Relaxed structures: P-6m2 NbN(10-10) on Pnna GeAsSe(001)

13 cells of NbN(10-10) on 2 of GeAsSe(001), with [2-429] along [100]; the film is strained by −1.7% and −4.2% in the plane and +1.7% along its normal. The learned potential PET-MAD placed the film on the substrate, for up to three pairs of terminations. DFT then relaxed up to 6 Å on each side of the interface, with the rest of the substrate held and the rest of the film rigid, and the same atoms of each slab alone.

The strained slab of P-6m2 NbN(10-10) alone (65 N and 65 Nb atoms), relaxed in r2SCAN+rVV10:
130
Lattice="10.1823 0 0 0 10.1889 0 0 0 25.6" pbc="T T F"
N 6.361 0.014 7.248
N 0.095 0.798 7.248
N 4.011 1.582 7.247
N 7.927 2.366 7.247
N 1.661 3.149 7.247
N 5.578 3.933 7.247
N 9.494 4.717 7.247
N 3.228 5.501 7.247
N 7.144 6.285 7.247
N 0.878 7.068 7.247
N 4.794 7.852 7.247
N 8.711 8.636 7.247
N 2.445 9.419 7.247
Nb 8.319 0.407 7.888
Nb 2.053 1.191 7.888
Nb 5.969 1.974 7.888
Nb 9.885 2.758 7.888
Nb 3.619 3.542 7.888
Nb 7.535 4.326 7.888
Nb 1.27 5.109 7.888
Nb 5.186 5.893 7.888
Nb 9.102 6.677 7.889
Nb 2.836 7.461 7.888
Nb 6.752 8.245 7.888
Nb 0.486 9.028 7.888
Nb 4.402 9.812 7.889
N 3.228 0.406 9.653
N 7.144 1.19 9.653
N 0.878 1.974 9.653
N 4.794 2.758 9.653
N 8.71 3.542 9.653
N 2.444 4.325 9.653
N 6.361 5.109 9.653
N 0.095 5.893 9.653
N 4.011 6.677 9.653
N 7.927 7.46 9.653
N 1.661 8.244 9.653
N 5.577 9.028 9.653
N 9.494 9.812 9.653
Nb 1.27 0.015 10.531
Nb 5.186 0.798 10.531
Nb 9.102 1.582 10.531
Nb 2.836 2.366 10.531
Nb 6.752 3.15 10.531
Nb 0.486 3.933 10.531
Nb 4.402 4.717 10.531
Nb 8.319 5.501 10.531
Nb 2.053 6.285 10.531
Nb 5.969 7.069 10.531
Nb 9.885 7.852 10.531
Nb 3.619 8.636 10.531
Nb 7.535 9.42 10.531
N 6.362 0.016 12.257
N 0.096 0.799 12.257
N 4.012 1.583 12.257
N 7.928 2.367 12.257
N 1.662 3.151 12.257
N 5.579 3.935 12.257
N 9.495 4.718 12.257
N 3.229 5.502 12.257
N 7.145 6.286 12.257
N 0.879 7.07 12.257
N 4.795 7.853 12.257
N 8.712 8.637 12.257
N 2.446 9.421 12.257
Nb 8.319 0.407 13.138
Nb 2.053 1.19 13.138
Nb 5.969 1.974 13.138
Nb 9.885 2.758 13.138
Nb 3.619 3.542 13.138
Nb 7.535 4.325 13.138
Nb 1.269 5.109 13.138
Nb 5.186 5.893 13.138
Nb 9.102 6.677 13.138
Nb 2.836 7.46 13.138
Nb 6.752 8.244 13.138
Nb 0.486 9.028 13.138
Nb 4.402 9.812 13.138
N 3.226 0.406 14.856
N 7.142 1.19 14.856
N 0.876 1.974 14.856
N 4.792 2.757 14.856
N 8.709 3.541 14.856
N 2.443 4.325 14.856
N 6.359 5.109 14.856
N 0.093 5.893 14.856
N 4.009 6.676 14.856
N 7.925 7.46 14.856
N 1.659 8.244 14.856
N 5.576 9.027 14.856
N 9.492 9.811 14.856
Nb 1.268 0.015 15.741
Nb 5.185 0.798 15.741
Nb 9.101 1.582 15.741
Nb 2.835 2.366 15.741
Nb 6.751 3.15 15.741
Nb 0.485 3.933 15.741
Nb 4.402 4.717 15.741
Nb 8.318 5.501 15.741
Nb 2.052 6.285 15.741
Nb 5.968 7.068 15.741
Nb 9.884 7.852 15.741
Nb 3.618 8.636 15.741
Nb 7.535 9.42 15.741
N 6.36 0.016 17.427
N 0.094 0.799 17.427
N 4.01 1.583 17.427
N 7.927 2.367 17.427
N 1.661 3.151 17.427
N 5.577 3.934 17.427
N 9.493 4.718 17.427
N 3.227 5.502 17.427
N 7.143 6.286 17.427
N 0.877 7.069 17.427
N 4.793 7.853 17.427
N 8.71 8.637 17.427
N 2.444 9.421 17.427
Nb 8.321 0.404 18.337
Nb 2.055 1.188 18.337
Nb 5.971 1.971 18.337
Nb 9.888 2.755 18.337
Nb 3.622 3.539 18.337
Nb 7.538 4.322 18.337
Nb 1.272 5.106 18.337
Nb 5.188 5.89 18.337
Nb 9.104 6.674 18.337
Nb 2.838 7.458 18.337
Nb 6.755 8.241 18.337
Nb 0.489 9.025 18.337
Nb 4.405 9.809 18.337
